Relaxed point defects in AcB3C3 (Pm-3n)

Each is one defect in a periodic cell, named by the atoms that it adds and removes. Nearby atoms may have rearranged, and its site needn't be the most stable one. Unless it was free, the lattice is the bulk crystal's, which may come from another functional.

One C vacancy (Ac16B48C47, charge -4), loosely relaxed in r2SCAN:
111
Lattice="9.999 0 0 0 9.999 0 0 0 9.999" pbc="T T T"
B 2.682 1.002 0.003
B 7.526 1.248 0.006
C 3.715 2.461 0.001
C 8.78 2.495 0.036
B 7.52 3.741 0.003
Ac 5.048 5.017 0.001
C 3.79 7.499 0
C 8.776 7.496 0.001
B 2.535 8.72 0.001
B 4.97 2.49 1.247
B 0.013 7.495 1.212
C 7.522 0.003 1.253
C 7.521 4.998 1.254
C 2.57 5.076 1.263
B 5.027 7.497 1.257
C 2.582 9.926 1.26
B 9.816 2.495 1.494
Ac 2.361 2.504 2.265
C 4.976 1.243 2.493
Ac 7.431 2.498 2.519
C 4.967 3.753 2.495
B 1.263 5.027 2.518
B 3.761 5.019 2.505
B 6.251 5.012 2.507
B 8.743 5.001 2.514
C -0.001 6.245 2.494
C 5.035 6.26 2.516
Ac 2.509 7.499 2.502
Ac 7.534 7.497 2.476
C -0.001 8.747 2.508
C 5.033 8.735 2.52
B 1.248 9.968 2.528
B 3.762 9.975 2.504
B 6.249 9.984 2.511
B 8.736 9.992 2.52
C 9.918 1.236 2.567
C 9.919 3.758 2.568
B 4.932 2.499 3.73
C 2.5 5 3.744
B 0.004 7.5 3.744
C 2.499 9.987 3.748
B 9.964 2.495 3.774
C 7.461 5.014 3.763
B 5.033 7.497 3.752
C 7.466 9.975 3.76
Ac 4.965 0.021 4.997
B 7.472 1.239 4.998
B 2.486 1.282 5
C 1.234 2.501 4.995
C 3.723 2.494 4.999
C 6.214 2.504 4.998
C 8.708 2.496 4.996
B 2.487 3.715 4.995
B 7.473 3.758 4.996
Ac 4.971 4.979 4.997
Ac 9.991 5.001 4.99
B 2.5 6.246 4.999
B 7.467 6.25 4.996
C 1.25 7.502 4.993
C 3.756 7.497 5.003
C 6.25 7.5 4.995
C 8.742 7.492 4.999
B 7.465 8.742 4.998
B 2.496 8.751 4.995
Ac 9.988 9.995 4.997
B 9.966 2.499 6.214
C 2.502 5.007 6.243
C 7.47 5.021 6.236
B 0 7.495 6.25
B 5.032 7.498 6.246
C 7.465 9.978 6.235
C 2.5 0.002 6.251
B 4.936 2.498 6.263
C 9.927 1.233 7.421
C 9.921 3.764 7.42
C 4.976 1.242 7.497
Ac 7.449 2.493 7.478
C 4.973 3.754 7.504
B 1.25 5.027 7.469
B 3.76 5.023 7.492
B 6.248 5.007 7.487
B 8.737 5.003 7.471
C 5.028 6.259 7.474
C 9.997 6.25 7.488
Ac 2.506 7.505 7.493
Ac 7.529 7.499 7.514
C 5.037 8.733 7.48
C 0 8.75 7.496
B 1.236 9.977 7.469
B 3.755 9.98 7.495
B 6.247 9.988 7.482
B 8.737 9.989 7.477
Ac 2.379 2.506 7.728
B 9.852 2.499 8.507
C 7.53 0.001 8.741
C 7.524 4.99 8.74
C 2.576 5.075 8.731
B 5.025 7.499 8.736
C 2.579 9.927 8.737
B 4.976 2.492 8.753
B 0.014 7.499 8.78
Ac 0.14 0.231 9.992
C 6.248 2.507 9.987
B 2.643 3.989 9.997
Ac 0.12 4.768 9.989
B 7.562 6.232 9.996
B 2.532 6.282 9.995
C 1.266 7.5 9.994
C 6.286 7.497 9.99
B 7.567 8.764 9.996
Ac 5.068 9.975 9.997

One C vacancy (Ac16B48C47, charge +2), relaxed in r2SCAN:
111
Lattice="9.999 0 0 0 9.999 0 0 0 9.999" pbc="T T T"
C 6.248 2.498 -0.001
Ac 0.03 4.973 0.002
B 2.511 6.257 0
B 7.527 6.251 0
C 3.758 7.494 0.002
C 8.768 7.501 0.001
C 2.528 0.017 1.242
C 7.52 0.005 1.25
C 2.525 4.986 1.241
B 0.011 7.498 1.243
B 4.974 2.497 1.256
C 7.52 4.999 1.251
B 5.005 7.497 1.256
B 9.84 2.495 1.412
B 3.745 0.009 2.495
B 8.753 0.001 2.488
C 4.977 1.247 2.491
C 9.969 1.253 2.479
Ac 2.47 2.5 2.478
Ac 7.414 2.499 2.528
C 9.987 3.74 2.485
C 4.984 3.75 2.498
B 1.247 5.006 2.51
B 3.747 4.988 2.496
B 6.25 5.003 2.504
B 8.75 4.999 2.486
C 0.01 6.246 2.492
C 4.998 6.248 2.491
Ac 2.511 7.496 2.509
Ac 7.511 7.498 2.502
C 0.015 8.749 2.5
C 5.006 8.747 2.497
B 1.25 9.984 2.51
B 6.249 9.993 2.503
C 2.485 4.993 3.746
C 7.493 4.992 3.749
B 0.011 7.499 3.744
B 5.003 7.498 3.747
C 2.485 9.997 3.747
C 7.492 9.997 3.75
B 4.965 2.498 3.753
B 9.989 2.501 3.756
B 7.491 1.242 4.998
B 2.489 1.253 4.998
C 1.237 2.5 4.993
C 3.731 2.497 4.993
C 6.231 2.501 4.995
C 8.739 2.496 4.999
B 2.485 3.74 4.995
B 7.491 3.758 4.997
Ac 4.987 5.002 4.998
Ac 9.987 5.012 4.998
B 2.491 6.242 4.999
B 7.496 6.251 5
C 1.251 7.5 4.994
C 3.75 7.495 5.002
C 6.249 7.501 4.994
C 8.749 7.494 5.002
B 7.496 8.748 4.997
B 2.489 8.751 4.995
Ac 4.989 9.995 4.996
Ac 9.987 9.983 5
C 2.49 0.004 6.249
C 7.501 0.005 6.246
B 4.97 2.498 6.243
B 9.986 2.497 6.237
C 2.487 4.996 6.249
C 7.501 4.998 6.247
B 5.003 7.496 6.244
B 0.012 7.495 6.254
B 3.75 0.01 7.495
B 8.751 0 7.506
C 4.977 1.246 7.493
C 9.971 1.256 7.507
Ac 2.47 2.497 7.522
Ac 7.414 2.498 7.463
C 9.976 3.739 7.516
C 4.985 3.75 7.501
B 1.249 5.006 7.487
B 3.75 4.987 7.496
B 6.249 5.004 7.492
B 8.748 4.999 7.509
C 0.012 6.246 7.501
C 4.997 6.249 7.498
Ac 2.51 7.496 7.485
Ac 7.514 7.497 7.495
C 0.014 8.749 7.502
C 5.007 8.746 7.505
B 1.251 9.986 7.488
B 6.249 9.991 7.491
B 9.829 2.497 8.583
B 4.981 2.499 8.732
C 7.514 4.994 8.746
B 5.007 7.498 8.739
C 7.515 9.996 8.744
C 2.511 0.008 8.752
C 2.52 4.979 8.754
B 0.013 7.501 8.757
Ac 0.028 0.018 9.994
B 2.659 1.082 9.998
B 7.52 1.239 9.997
C 3.689 2.499 9.994
C 8.807 2.497 9.995
B 7.518 3.761 9.996
B 2.668 3.912 9.996
Ac 5.082 5.031 9.998
C 1.263 7.501 9.995
C 6.268 7.5 9.996
B 2.509 8.738 9.994
B 7.532 8.742 9.997
Ac 5.083 9.968 9.996

One C vacancy (Ac16B48C47, charge -2), relaxed in r2SCAN:
111
Lattice="9.999 0 0 0 9.999 0 0 0 9.999" pbc="T T T"
B 2.648 1.029 0.001
B 7.53 1.229 0.002
C 6.249 2.496 -0.001
C 8.844 2.499 0.007
B 7.525 3.766 0
Ac 5.062 5.022 -0.001
C 3.783 7.491 0.001
C 8.771 7.49 0.001
B 2.526 8.716 -0.001
B 0.012 7.495 1.219
C 2.572 9.944 1.248
C 7.525 0.004 1.251
B 4.969 2.494 1.267
C 7.525 4.996 1.251
C 2.564 5.057 1.253
B 5.019 7.497 1.26
B 9.852 2.495 1.467
Ac 2.398 2.502 2.333
C 4.973 1.245 2.491
C 9.926 1.248 2.549
Ac 7.43 2.498 2.53
C 4.973 3.75 2.495
B 1.251 5.016 2.518
B 3.749 5.011 2.497
B 6.25 5.008 2.505
B 8.748 5.001 2.508
C 0.003 6.244 2.494
C 5.021 6.255 2.506
Ac 2.506 7.495 2.504
Ac 7.527 7.496 2.485
C 0.005 8.745 2.5
C 5.021 8.74 2.515
B 1.249 9.975 2.519
B 3.752 9.983 2.501
B 6.249 9.988 2.507
B 8.747 9.994 2.512
C 9.937 3.75 2.552
B 4.942 2.499 3.739
C 2.493 4.994 3.746
B 0.007 7.499 3.742
C 2.493 9.994 3.75
B 9.972 2.496 3.778
C 7.476 5.011 3.754
B 5.023 7.499 3.75
C 7.477 9.979 3.755
Ac 4.97 0.012 4.997
B 7.48 1.236 4.998
B 2.487 1.276 4.999
C 1.235 2.5 4.993
C 3.727 2.495 5.004
C 6.22 2.502 4.986
C 8.716 2.495 5.005
B 2.487 3.718 4.995
B 7.477 3.761 4.997
Ac 4.971 4.986 4.997
Ac 9.991 5.003 4.995
B 2.493 6.243 4.999
B 7.473 6.253 4.998
C 1.25 7.501 4.994
C 3.754 7.495 4.999
C 6.249 7.5 4.995
C 8.743 7.496 5.001
B 7.475 8.744 4.997
B 2.492 8.753 4.995
Ac 9.992 9.992 4.999
B 9.97 2.499 6.217
C 2.498 5.004 6.247
C 7.476 5.012 6.237
B 5.024 7.497 6.243
C 7.477 9.989 6.24
C 2.496 0.003 6.251
B 4.936 2.497 6.258
B 0.006 7.496 6.252
C 9.933 1.243 7.439
C 9.936 3.756 7.439
C 4.973 1.245 7.498
Ac 7.436 2.496 7.474
C 4.976 3.751 7.505
B 1.25 5.023 7.473
B 3.749 5.013 7.497
B 6.248 5.007 7.489
B 8.749 4.998 7.482
C 0.001 6.247 7.491
C 5.021 6.258 7.483
Ac 2.506 7.5 7.492
Ac 7.527 7.499 7.51
C 0.007 8.748 7.502
C 5.022 8.742 7.484
B 1.248 9.976 7.48
B 3.75 9.987 7.494
B 6.248 9.99 7.486
B 8.75 9.997 7.485
Ac 2.401 2.505 7.659
B 9.879 2.5 8.533
C 7.524 0.001 8.744
B 4.973 2.496 8.728
C 7.521 4.99 8.743
C 2.563 5.057 8.74
B 5.021 7.499 8.735
C 2.561 9.942 8.745
B 0.012 7.499 8.777
Ac 0.103 0.162 9.993
C 3.654 2.488 9.996
B 2.617 3.961 9.995
Ac 0.099 4.836 9.991
B 7.562 6.236 9.998
B 2.529 6.279 9.996
C 1.264 7.501 9.995
C 6.279 7.509 9.993
B 7.556 8.756 9.996
Ac 5.069 9.965 9.997

One C vacancy (Ac16B48C47, charge -3, atomic moments summing to 0.7 μB), loosely relaxed in r2SCAN:
111
Lattice="9.999 0 0 0 9.999 0 0 0 9.999" pbc="T T T"
B 2.668 1.013 0.003
B 7.527 1.238 0.003
C 8.809 2.498 0.019
B 7.522 3.755 0.001
Ac 5.058 5.024 0.001
C 3.787 7.495 0.001
C 8.774 7.493 0.001
B 2.532 8.716 0
B 0.013 7.494 1.215
C 7.523 0.002 1.252
B 4.97 2.493 1.258
C 7.523 4.998 1.253
C 2.568 5.068 1.26
B 5.023 7.497 1.259
C 2.576 9.933 1.256
B 9.83 2.493 1.482
Ac 2.382 2.504 2.3
C 4.974 1.244 2.493
Ac 7.427 2.499 2.528
C 4.971 3.753 2.496
B 1.255 5.02 2.518
B 3.755 5.016 2.502
B 6.251 5.012 2.507
B 8.745 5 2.512
C 0 6.244 2.494
C 5.028 6.259 2.512
Ac 2.507 7.496 2.501
Ac 7.533 7.498 2.481
C 0.002 8.746 2.503
C 5.026 8.737 2.518
B 1.25 9.971 2.524
B 3.757 9.979 2.502
B 6.249 9.985 2.51
B 8.741 9.992 2.516
C 9.922 1.24 2.56
C 9.928 3.755 2.561
B 4.938 2.499 3.736
C 2.496 4.997 3.745
B 0.004 7.5 3.742
C 2.497 9.991 3.749
B 9.966 2.495 3.777
C 7.469 5.013 3.759
B 5.027 7.498 3.752
C 7.472 9.977 3.758
Ac 4.966 0.016 4.997
B 7.476 1.237 4.997
B 2.486 1.28 5.001
C 1.234 2.5 4.995
C 3.725 2.495 5.002
C 6.217 2.503 4.993
C 8.711 2.495 5.001
B 2.486 3.716 4.995
B 7.474 3.76 4.996
Ac 4.969 4.983 4.997
Ac 9.99 5 4.993
B 2.496 6.244 4.999
B 7.47 6.253 4.997
C 1.25 7.502 4.993
C 3.755 7.495 5.001
C 6.249 7.501 4.995
C 8.743 7.494 5
B 7.471 8.742 4.997
B 2.495 8.753 4.995
Ac 9.99 9.994 4.998
B 9.966 2.499 6.215
C 2.5 5.006 6.246
C 7.472 5.017 6.236
B 5.028 7.498 6.243
C 7.471 9.983 6.236
C 2.499 0.002 6.252
B 4.935 2.499 6.261
B 0.004 7.496 6.251
C 9.929 1.236 7.429
C 9.926 3.761 7.428
C 4.975 1.244 7.497
Ac 7.438 2.495 7.47
C 4.975 3.754 7.505
B 1.25 5.024 7.472
B 3.755 5.02 7.494
B 6.249 5.008 7.488
B 8.743 5.001 7.476
C -0.001 6.249 7.489
C 5.027 6.259 7.478
Ac 2.507 7.502 7.494
Ac 7.53 7.498 7.511
C 5.03 8.736 7.482
C 0.004 8.75 7.498
B 1.244 9.977 7.475
B 3.754 9.983 7.495
B 6.247 9.988 7.483
B 8.743 9.993 7.479
Ac 2.388 2.507 7.696
B 9.858 2.499 8.517
C 7.526 0.001 8.742
B 4.975 2.495 8.74
C 7.523 4.99 8.741
C 2.571 5.068 8.734
B 5.024 7.499 8.735
C 2.569 9.933 8.74
B 0.014 7.499 8.779
Ac 0.118 0.196 9.991
C 3.688 2.477 9.997
C 6.249 2.501 9.993
B 2.638 3.977 9.996
Ac 0.112 4.798 9.989
B 7.562 6.234 9.997
B 2.533 6.281 9.996
C 1.266 7.5 9.994
C 6.282 7.502 9.991
B 7.56 8.759 9.995
Ac 5.071 9.968 9.997

One C vacancy (Ac16B48C47, charge +1, atomic moments summing to 0.6 μB), relaxed in r2SCAN:
111
Lattice="9.999 0 0 0 9.999 0 0 0 9.999" pbc="T T T"
B 2.657 1.095 0.001
B 7.531 1.24 0
C 6.265 2.497 -0.001
C 8.852 2.498 0
C 3.758 7.495 0
C 8.769 7.502 0
C 2.53 0.018 1.245
C 2.529 4.985 1.242
B 0.009 7.498 1.23
C 7.524 0.008 1.25
B 4.982 2.497 1.262
C 7.524 4.996 1.251
B 5.004 7.497 1.253
B 9.863 2.496 1.443
B 3.744 0.008 2.496
B 8.748 0 2.502
C 4.98 1.247 2.494
C 9.955 1.252 2.52
Ac 2.451 2.499 2.477
Ac 7.434 2.499 2.529
C 4.985 3.75 2.5
C 9.966 3.745 2.523
B 1.246 5.004 2.514
B 3.745 4.988 2.496
B 6.25 5.004 2.504
B 8.747 5 2.499
C 0.01 6.246 2.489
C 4.996 6.249 2.489
Ac 2.505 7.496 2.509
Ac 7.515 7.497 2.496
C 0.012 8.75 2.496
C 5.004 8.744 2.495
B 1.245 9.989 2.515
B 6.25 9.991 2.504
C 2.487 4.996 3.747
C 7.486 5.004 3.75
B 0.01 7.5 3.741
B 5.002 7.498 3.747
C 2.488 9.995 3.748
B 4.966 2.498 3.752
B 9.979 2.499 3.774
C 7.485 9.986 3.751
B 7.488 1.238 4.998
B 2.488 1.253 4.999
C 1.236 2.501 4.994
C 3.733 2.495 5
C 6.229 2.5 4.992
C 8.729 2.496 5.002
B 2.487 3.741 4.996
B 7.486 3.759 4.997
Ac 4.982 4.996 4.997
Ac 9.984 5.011 4.997
B 2.49 6.243 4.999
B 7.485 6.253 4.998
C 1.248 7.501 4.994
C 3.747 7.495 5.001
C 6.244 7.499 4.994
C 8.746 7.494 5.001
B 7.485 8.745 4.996
B 2.49 8.751 4.996
Ac 4.982 9.996 4.998
Ac 9.986 9.985 5
C 2.493 0 6.249
B 4.966 2.497 6.244
B 9.976 2.498 6.22
C 2.492 5 6.248
C 7.49 5.009 6.244
B 5.002 7.495 6.244
C 7.49 9.993 6.245
B 0.009 7.496 6.254
B 3.745 0.01 7.496
B 8.747 0 7.492
C 4.979 1.246 7.494
C 9.958 1.25 7.469
Ac 2.451 2.495 7.521
Ac 7.434 2.497 7.467
C 4.986 3.749 7.5
C 9.961 3.745 7.474
B 1.247 5.005 7.483
B 3.747 4.986 7.495
B 6.249 5.003 7.49
B 8.746 4.998 7.494
C 0.01 6.246 7.501
C 4.996 6.249 7.498
Ac 2.506 7.498 7.485
Ac 7.516 7.497 7.499
C 5.005 8.745 7.507
C 0.012 8.751 7.503
B 1.246 9.989 7.484
B 6.249 9.991 7.492
B 9.867 2.498 8.554
C 7.518 0.002 8.744
B 4.985 2.499 8.731
C 7.518 4.989 8.744
B 5.007 7.497 8.738
C 2.514 0.012 8.752
C 2.522 4.978 8.753
B 0.011 7.501 8.766
Ac 0.041 0.075 9.994
C 3.704 2.499 9.996
B 7.527 3.76 9.997
B 2.668 3.901 9.998
Ac 0.042 4.919 9.998
Ac 5.085 5.026 9.997
B 7.537 6.246 9.998
B 2.509 6.253 9.998
C 1.261 7.502 9.994
C 6.269 7.499 9.995
B 2.508 8.745 9.994
B 7.54 8.748 9.996
Ac 5.082 9.971 9.996

One C vacancy (Ac16B48C47, charge -1, atomic moments summing to 1.9 μB), relaxed in r2SCAN:
111
Lattice="9.999 0 0 0 9.999 0 0 0 9.999" pbc="T T T"
B 2.659 1.046 0
B 7.523 1.245 0
C 8.811 2.497 0.006
Ac 5.057 5.02 0
C 3.771 7.496 0.001
C 8.77 7.499 0.001
B 0.01 7.497 1.227
C 7.521 0.005 1.251
B 4.973 2.496 1.252
C 2.543 5.037 1.255
C 7.521 4.997 1.252
B 5.013 7.497 1.256
C 2.548 9.962 1.255
B 9.838 2.496 1.449
Ac 2.422 2.5 2.389
C 4.976 1.246 2.491
C 9.949 1.241 2.532
Ac 7.434 2.498 2.523
C 4.978 3.751 2.497
C 9.955 3.754 2.534
B 1.252 5.014 2.513
B 3.755 5.008 2.5
B 6.249 5.004 2.506
B 8.746 5 2.505
C 0.002 6.246 2.493
C 5.013 6.252 2.504
Ac 2.506 7.496 2.504
Ac 7.521 7.498 2.489
C 0.006 8.748 2.5
C 5.019 8.741 2.508
B 1.25 9.979 2.516
B 3.754 9.988 2.498
B 6.249 9.991 2.506
B 8.745 9.996 2.507
B 4.954 2.499 3.743
C 2.494 4.997 3.746
B 0.007 7.499 3.742
B 5.019 7.498 3.75
C 2.494 9.994 3.747
B 9.976 2.498 3.771
C 7.48 5.003 3.755
C 7.481 9.986 3.754
Ac 4.981 0.005 4.997
B 7.485 1.24 4.998
B 2.49 1.268 4.998
C 1.238 2.501 4.995
C 3.729 2.495 4.996
C 6.226 2.501 4.997
C 8.725 2.495 4.999
B 2.489 3.727 4.995
B 7.484 3.757 4.997
Ac 4.982 4.992 4.997
Ac 9.991 5.007 4.996
B 2.495 6.244 4.999
B 7.483 6.252 4.998
C 1.249 7.501 4.995
C 3.753 7.495 5
C 6.25 7.5 4.995
C 8.747 7.495 4.999
B 7.482 8.744 4.997
B 2.493 8.751 4.996
Ac 9.991 9.988 4.998
C 2.497 0.002 6.249
B 9.975 2.498 6.222
C 2.497 5.001 6.247
C 7.487 5.011 6.242
B 5.017 7.497 6.244
C 7.486 9.989 6.242
B 4.958 2.497 6.252
B 0.003 7.497 6.253
C 4.976 1.245 7.497
C 9.953 1.241 7.459
Ac 7.439 2.496 7.472
C 4.98 3.75 7.504
C 9.952 3.756 7.462
B 1.249 5.014 7.481
B 3.755 5.008 7.495
B 6.248 5.003 7.49
B 8.743 5.001 7.486
C 0.002 6.248 7.496
C 5.011 6.253 7.485
Ac 2.505 7.5 7.49
Ac 7.52 7.497 7.504
C 0.006 8.75 7.499
C 5.019 8.74 7.492
B 1.246 9.982 7.481
B 3.753 9.99 7.496
B 6.248 9.99 7.489
B 8.743 9.995 7.487
Ac 2.428 2.499 7.606
B 9.845 2.499 8.547
C 7.518 -0.001 8.743
B 4.977 2.498 8.743
C 2.544 5.033 8.739
C 7.516 4.991 8.744
B 5.014 7.498 8.738
C 2.542 9.96 8.74
B 0.012 7.5 8.769
Ac 0.08 0.105 9.995
C 3.685 2.49 9.998
C 6.248 2.501 9.994
B 7.519 3.751 9.997
B 2.652 3.948 9.996
Ac 0.075 4.89 9.996
B 7.541 6.242 9.998
B 2.522 6.272 9.997
C 1.262 7.5 9.994
C 6.274 7.497 9.993
B 2.521 8.725 9.997
B 7.544 8.752 9.996
Ac 5.062 9.976 9.997

One Ac vacancy (Ac15B48C48, charge -3), relaxed in r2SCAN:
111
Lattice="9.999 0 0 0 9.999 0 0 0 9.999" pbc="T T T"
B 2.398 1.182 0.001
B 7.603 1.18 0.002
C 8.75 2.449 0.001
C 3.752 2.505 0.001
C 3.756 7.488 0
C 8.75 7.544 0.001
B 2.395 8.819 0
B 7.602 8.816 0
Ac 4.999 9.996 0.001
C 2.454 0.002 1.25
C 7.549 0.002 1.248
B 9.997 2.393 1.178
B 4.999 2.507 1.241
C 2.502 5.003 1.246
C 7.502 5.002 1.246
B 4.999 7.491 1.241
B -0.001 7.603 1.181
B 1.182 -0.001 2.398
B 8.819 0 2.395
C 9.996 1.247 2.449
B 3.741 0.002 2.492
C 4.998 1.248 2.495
Ac 2.468 2.467 2.463
Ac 7.53 2.467 2.464
C 5.003 3.748 2.501
C 0.001 3.756 2.508
B 1.242 4.999 2.507
B 3.74 5 2.498
B 6.258 4.998 2.5
B 8.757 5.002 2.505
C -0.001 6.246 2.504
C 4.997 6.251 2.497
Ac 2.469 7.536 2.467
Ac 7.532 7.533 2.467
C 0.002 8.75 2.454
C 5.003 8.751 2.502
B 6.261 9.997 2.493
B 0.001 2.494 3.736
B 5.001 2.501 3.739
C 2.499 4.998 3.746
C 7.495 4.998 3.747
B 0.002 7.506 3.739
B 5.002 7.498 3.738
C 2.507 9.997 3.753
C 7.487 9.998 3.756
Ac 0 0.001 5
B 2.51 1.241 4.999
B 7.491 1.242 4.999
C 1.25 2.501 4.994
C 3.749 2.498 5
C 6.251 2.504 4.995
C 8.751 2.497 5.001
B 2.502 3.739 4.995
B 7.497 3.741 4.996
Ac 0.001 4.999 4.997
Ac 5.001 5 4.997
B 2.502 6.258 4.998
B 7.499 6.259 5
C 1.249 7.502 4.997
C 3.75 7.494 5.001
C 6.252 7.5 4.996
C 8.751 7.497 5.002
B 2.509 8.756 4.998
B 7.49 8.757 4.999
Ac 5.001 9.998 5
C 2.512 0.001 6.243
C 7.494 0.002 6.245
C 2.504 5.002 6.247
C 7.502 5.002 6.249
B -0.001 2.493 6.257
B 4.999 2.5 6.258
B 5 7.498 6.257
B 9.997 7.506 6.26
B 3.738 0.001 7.507
C -0.001 1.248 7.544
C 4.996 1.249 7.497
Ac 2.465 2.469 7.531
Ac 7.531 2.467 7.529
C 5.002 3.748 7.498
C 0.003 3.753 7.491
B 1.243 4.999 7.488
B 3.741 5 7.495
B 6.259 4.997 7.495
B 8.759 4.999 7.487
C 0 6.243 7.484
C 4.997 6.25 7.492
Ac 2.466 7.53 7.53
Ac 7.533 7.53 7.531
C 0.002 8.75 7.55
C 5.003 8.75 7.503
B 6.259 9.998 7.505
B 8.817 0 7.602
B 1.18 9.996 7.604
C 2.497 4.998 8.748
C 7.497 4.996 8.747
B 0.001 2.398 8.816
B 4.998 2.51 8.756
B 5 7.489 8.756
B 0.002 7.603 8.819
C 2.45 9.996 8.751
C 7.544 9.996 8.75
C 1.25 2.454 9.996
C 6.243 2.51 9.996
B 2.493 3.741 9.994
B 7.505 3.738 9.994
Ac 0.001 4.999 9.994
Ac 4.998 4.999 9.997
B 2.493 6.261 9.997
B 7.505 6.259 9.997
C 1.248 7.549 9.996
C 6.246 7.494 9.997

One B vacancy (Ac16B47C48, charge -3), relaxed in r2SCAN:
111
Lattice="9.999 0 0 0 9.999 0 0 0 9.999" pbc="T T T"
B 2.495 3.734 0.011
Ac 0.008 5.001 0.011
Ac 4.975 4.998 0.009
B 2.497 6.265 0.014
C 1.251 7.507 0.002
Ac 0.11 9.996 0.185
C 2.763 0 1.106
C 7.498 0.002 1.238
B 4.973 2.504 1.249
C 7.486 5.002 1.243
B 4.973 7.495 1.248
B 9.904 2.518 1.284
C 2.494 5.004 1.254
B 9.907 7.48 1.283
B 3.765 0.002 2.497
B 6.25 -0.001 2.5
B 8.736 0.002 2.497
C 5.002 1.261 2.496
C 9.736 1.392 2.497
Ac 2.39 2.312 2.501
Ac 7.426 2.521 2.497
C 4.956 3.753 2.502
C 9.995 3.77 2.498
B 1.264 5 2.5
B 3.696 5.001 2.498
B 6.21 4.999 2.5
B 8.735 5 2.497
C 4.954 6.246 2.496
C 9.989 6.228 2.498
Ac 7.43 7.48 2.494
Ac 2.39 7.687 2.505
C 9.747 8.608 2.5
C 5.007 8.738 2.502
B 4.973 2.505 3.749
B 9.906 2.514 3.713
C 2.489 4.996 3.746
B 9.904 7.48 3.714
C 7.48 4.997 3.753
B 4.975 7.496 3.751
C 7.494 9.996 3.76
C 2.752 9.997 3.889
Ac 0.11 9.992 4.811
Ac 5.071 0.004 5.019
B 2.595 1.214 5.017
B 7.528 1.25 5.003
C 1.252 2.496 4.991
C 3.764 2.516 5.03
C 6.25 2.513 5.006
C 8.737 2.521 5.02
B 2.495 3.733 4.985
B 7.489 3.756 5.014
Ac 0.006 4.998 4.985
Ac 4.974 4.998 4.99
B 7.49 6.242 5.016
B 2.497 6.262 4.989
C 1.252 7.505 4.992
C 3.764 7.477 5.03
C 6.251 7.492 5.006
C 8.736 7.468 5.021
B 7.527 8.747 5.002
B 2.596 8.782 5.017
B 0.006 2.484 6.232
B 0.006 7.508 6.235
C 2.512 0 6.269
C 7.548 0.002 6.252
B 5.011 2.516 6.257
C 2.495 5.002 6.25
C 7.492 5.001 6.254
B 5.011 7.482 6.256
B 3.766 0.001 7.497
B 8.805 -0.001 7.498
C 0.009 1.245 7.494
C 5.015 1.255 7.495
Ac 2.496 2.487 7.496
Ac 7.527 2.487 7.499
C 0.011 3.749 7.501
C 5.014 3.755 7.501
B 1.251 4.998 7.499
B 3.747 4.999 7.498
B 6.251 4.998 7.499
B 8.755 4.998 7.498
C 0.007 6.247 7.495
C 5.009 6.243 7.497
Ac 2.497 7.511 7.499
Ac 7.528 7.508 7.499
C 5.022 8.744 7.501
C 0.013 8.75 7.502
B 1.238 9.997 7.498
B 6.292 9.997 7.498
C 2.506 -0.001 8.728
B 5.011 2.516 8.741
C 2.492 4.996 8.747
C 7.488 4.996 8.742
B 5.012 7.483 8.741
C 7.544 9.995 8.744
B 0.007 2.487 8.763
B 0.007 7.511 8.764
Ac 5.076 0.001 9.975
B 2.598 1.214 9.981
B 7.527 1.249 9.993
C 1.252 2.499 9.997
C 3.762 2.515 9.976
C 6.251 2.513 9.983
C 8.738 2.521 9.982
B 7.49 3.756 9.98
B 7.49 6.24 9.981
C 3.763 7.477 9.977
C 6.251 7.492 9.984
C 8.737 7.468 9.981
B 7.528 8.748 9.993
B 2.595 8.784 9.983
